Relaxed structures from a DFT study of gaseous GaCl2(OiPr); name: dichloro(isopropoxo)gallium

They can include metastable forms and fragments. An ion may have rearranged or come apart. Learned potentials proposed many of the starting structures.

The neutral form of GaCl2(OiPr) (3 C, 2 Cl, 1 Ga, 7 H and 1 O atoms, singlet), relaxed in ωB97X-D3(BJ):
14
pbc="F F F"
Ga -2.222 -0.852 0.551
Cl -1.558 -2.575 1.595
Cl -4.279 -0.596 0.162
C 0.979 1.572 0.172
C 0.334 0.194 0.202
C 0.868 -0.727 -0.889
O -1.081 0.38 0.035
H 0.562 2.209 0.965
H 2.068 1.495 0.321
H 0.789 2.057 -0.798
H 0.53 -0.272 1.185
H 1.956 -0.864 -0.791
H 0.399 -1.722 -0.829
H 0.656 -0.298 -1.882

The cation of GaCl2(OiPr) (3 C, 2 Cl, 1 Ga, 7 H and 1 O atoms, charge +1, doublet), relaxed in ωB97X-D3(BJ):
14
pbc="F F F"
Ga -2.144 -0.768 0.384
Cl -2.409 -2.606 1.282
Cl -2.996 0.45 -1.056
C 0.702 1.597 -0.092
C 0.599 0.113 0.53
C 0.775 -0.977 -0.505
O -0.614 0.123 1.148
H 0.559 2.346 0.696
H 1.722 1.645 -0.5
H -0.053 1.697 -0.882
H 1.377 0.141 1.322
H 1.763 -0.909 -0.982
H 0.696 -1.969 -0.033
H 0.023 -0.884 -1.312

The anion of GaCl2(OiPr) (3 C, 2 Cl, 1 Ga, 7 H and 1 O atoms, charge -1, doublet), relaxed in ωB97X-D3(BJ):
14
pbc="F F F"
Ga -0.71 -2.153 -1.318
Cl -0.081 -1.527 -3.41
Cl 1.124 -3.109 -0.368
C 0.913 0.729 -0.412
C -0.129 0.012 0.45
C -0.846 0.987 1.386
O -1.096 -0.628 -0.347
H 1.662 1.249 0.213
H 0.418 1.467 -1.066
H 1.44 0.008 -1.056
H 0.409 -0.73 1.075
H -0.135 1.499 2.058
H -1.384 1.748 0.795
H -1.585 0.447 1.999
